Relaxed crystal structures

K2PbZnO4 (Pc), relaxed in r2SCAN:
{"group": "Pc", "cell": {"a": 5.551, "b": 5.548, "c": 10.485, "beta": 122.53}, "sites": [["K", "2a", 0, 0.2314, 0], ["K", "2a", 0.2584, 0.25, 0.7504], ["Zn", "2a", 0.5329, 0.2096, 0.5002], ["Pb", "2a", 0.7836, 0.2941, 0.2504], ["O", "2a", 0.2012, 0.2587, 0.2977], ["O", "2a", 0.5148, 0.1384, 0.0417], ["O", "2a", 0.6877, 0.3385, 0.7019], ["O", "2a", 0.8444, 0.2471, 0.4608]]}

Cs2PbZnO4 (Pc), relaxed in r2SCAN:
{"group": "Pc", "cell": {"a": 6.009, "b": 6.04, "c": 10.9, "beta": 123.8}, "sites": [["Cs", "2a", 0.01, 0.239, 0], ["Cs", "2a", 0.2639, 0.2518, 0.7521], ["Zn", "2a", 0.5265, 0.2243, 0.5009], ["Pb", "2a", 0.7782, 0.2776, 0.2517], ["O", "2a", 0.1765, 0.2575, 0.3159], ["O", "2a", 0.5342, 0.0808, 0.0686], ["O", "2a", 0.6549, 0.3988, 0.6784], ["O", "2a", 0.7845, 0.2392, 0.4429]]}

Cs2PbZnO4 (Pca21), no spin, relaxed in r2SCAN:
{"group": "Pca2_1", "cell": {"a": 12.134, "b": 6.035, "c": 17.756}, "sites": [["Cs", "4a", 0.0134, 0.5013, 0.063], ["Cs", "4a", 0.9823, -0.004, 0.9356], ["Cs", "4a", 0.2617, 0.5604, 0.1857], ["Cs", "4a", 0.735, 0.9331, 0.8133], ["Pb", "4a", 0.0086, 0.0039, 0.1879], ["Zn", "4a", 0.9945, 0.4959, 0.812], ["Zn", "4a", 0.2616, 0.0452, 0.0632], ["Pb", "4a", 0.741, 0.4512, 0.9367], ["O", "4a", 0.2917, 0.3455, 0.0245], ["O", "4a", 0.712, 0.1342, 0.9784], ["O", "4a", 0.4043, 0.9249, 0.0979], ["O", "4a", 0.5897, 0.5709, 0.8983], ["O", "4a", 0.4747, 0.8025, 0.2821], ["O", "4a", 0.5204, 0.6776, 0.7201], ["O", "4a", 0.1699, 0.0649, 0.1537], ["O", "4a", 0.8431, 0.4254, 0.8432]]}

K2ZnCoO4 (Pc), relaxed in r2SCAN:
{"group": "Pc", "cell": {"a": 5.528, "b": 5.559, "c": 9.866, "beta": 124.38}, "sites": [["K", "2a", 0.01, 0.2256, 0], ["K", "2a", 0.2608, 0.2688, 0.7529], ["Zn", "2a", 0.5336, 0.209, 0.5017], ["Co", "2a", 0.7883, 0.2971, 0.2516], ["O", "2a", 0.1544, 0.2634, 0.302], ["O", "2a", 0.5442, 0.1215, 0.0726], ["O", "2a", 0.678, 0.3933, 0.6978], ["O", "2a", 0.8036, 0.2328, 0.4339]]}

Na2ZnNiO4 (P2/c), relaxed in r2SCANh:
{"group": "P2/c", "cell": {"a": 5.518, "b": 5.986, "c": 5.057, "beta": 108.23}, "sites": [["Na", "2f", 0.5, 0.3781, 0.25], ["Na", "2f", 0.5, 0.8784, 0.25], ["Ni", "2e", 0, 0.1185, 0.25], ["Zn", "2e", 0, 0.6166, 0.25], ["O", "4g", 0.8111, 0.1088, 0.5034], ["O", "4g", 0.7975, 0.6546, 0.5332]]}

Ag2ZnNiO4 (C2/c), relaxed in r2SCAN:
{"group": "C2/c", "cell": {"a": 14.131, "b": 6.005, "c": 5.048, "beta": 119.79}, "sites": [["Ag", "8f", 0.751, 0.1285, 0.244], ["Ni", "4e", 0, 0.1166, 0.25], ["Zn", "4e", 0, 0.6176, 0.25], ["O", "8f", 0.9205, 0.108, 0.4594], ["O", "8f", 0.9172, 0.6545, 0.4839]]}

K2ZnNiO4 (P2/c), relaxed in r2SCAN:
{"group": "P2/c", "cell": {"a": 6.168, "b": 6.173, "c": 5.217, "beta": 106.76}, "sites": [["K", "2f", 0.5, 0.3805, 0.25], ["K", "2f", 0.5, 0.88, 0.25], ["Ni", "2e", 0, 0.1183, 0.25], ["Zn", "2e", 0, 0.6164, 0.25], ["O", "4g", 0.8359, 0.1095, 0.5121], ["O", "4g", 0.8259, 0.6546, 0.5407]]}

K2PbZnO4 (P2/c), relaxed in r2SCAN:
{"group": "P2/c", "cell": {"a": 6.363, "b": 6.58, "c": 5.686, "beta": 107.26}, "sites": [["K", "2f", 0.5, 0.3818, 0.25], ["K", "2f", 0.5, 0.8655, 0.25], ["Pb", "2e", 0, 0.1355, 0.25], ["Zn", "2e", 0, 0.6136, 0.25], ["O", "4g", 0.8106, 0.1213, 0.5224], ["O", "4g", 0.8167, 0.6231, 0.519]]}

Na2ZnCoO4 (P2/c), relaxed in r2SCAN:
{"group": "P2/c", "cell": {"a": 5.502, "b": 6.004, "c": 5.108, "beta": 108.18}, "sites": [["Na", "2f", 0.5, 0.3764, 0.25], ["Na", "2f", 0.5, 0.8778, 0.25], ["Co", "2e", 0, 0.1172, 0.25], ["Zn", "2e", 0, 0.6188, 0.25], ["O", "4g", 0.8088, 0.1064, 0.5095], ["O", "4g", 0.7997, 0.654, 0.5299]]}

Na2ZnNiO4 (P2/m), relaxed in r2SCAN:
{"group": "P2/m", "cell": {"a": 5.252, "b": 2.933, "c": 5.511, "beta": 108.84}, "sites": [["Na", "1f", 0, 0.5, 0.5], ["Na", "1g", 0.5, 0, 0.5], ["Ni", "1a", 0, 0, 0], ["Zn", "1e", 0.5, 0.5, 0], ["O", "2m", 0.2417, 0, 0.8047], ["O", "2n", 0.796, 0.5, 0.8047]]}

Na2ZnNiO4 (C2/c), relaxed in r2SCAN:
{"group": "C2/c", "cell": {"a": 11.04, "b": 6.017, "c": 5.069, "beta": 108.4}, "sites": [["Na", "8f", 0.2471, 0.378, 0.2365], ["Ni", "4e", 0, 0.1184, 0.25], ["Zn", "4e", 0, 0.6162, 0.25], ["O", "8f", 0.9042, 0.1083, 0.5022], ["O", "8f", 0.899, 0.6547, 0.5305]]}

Na2ZnNiO4 (P4122), relaxed in r2SCAN:
{"group": "P4_122", "cell": {"a": 6.1, "c": 8.535}, "sites": [["Na", "4a", 0, 0.7353, 0], ["Na", "4b", 0.5, 0.7432, 0], ["Ni", "4a", 0, 0.2343, 0], ["Zn", "4b", 0.5, 0.2462, 0], ["O", "8d", 0.2274, 0.0177, 0.9733], ["O", "8d", 0.2257, 0.4489, 0.9944]]}
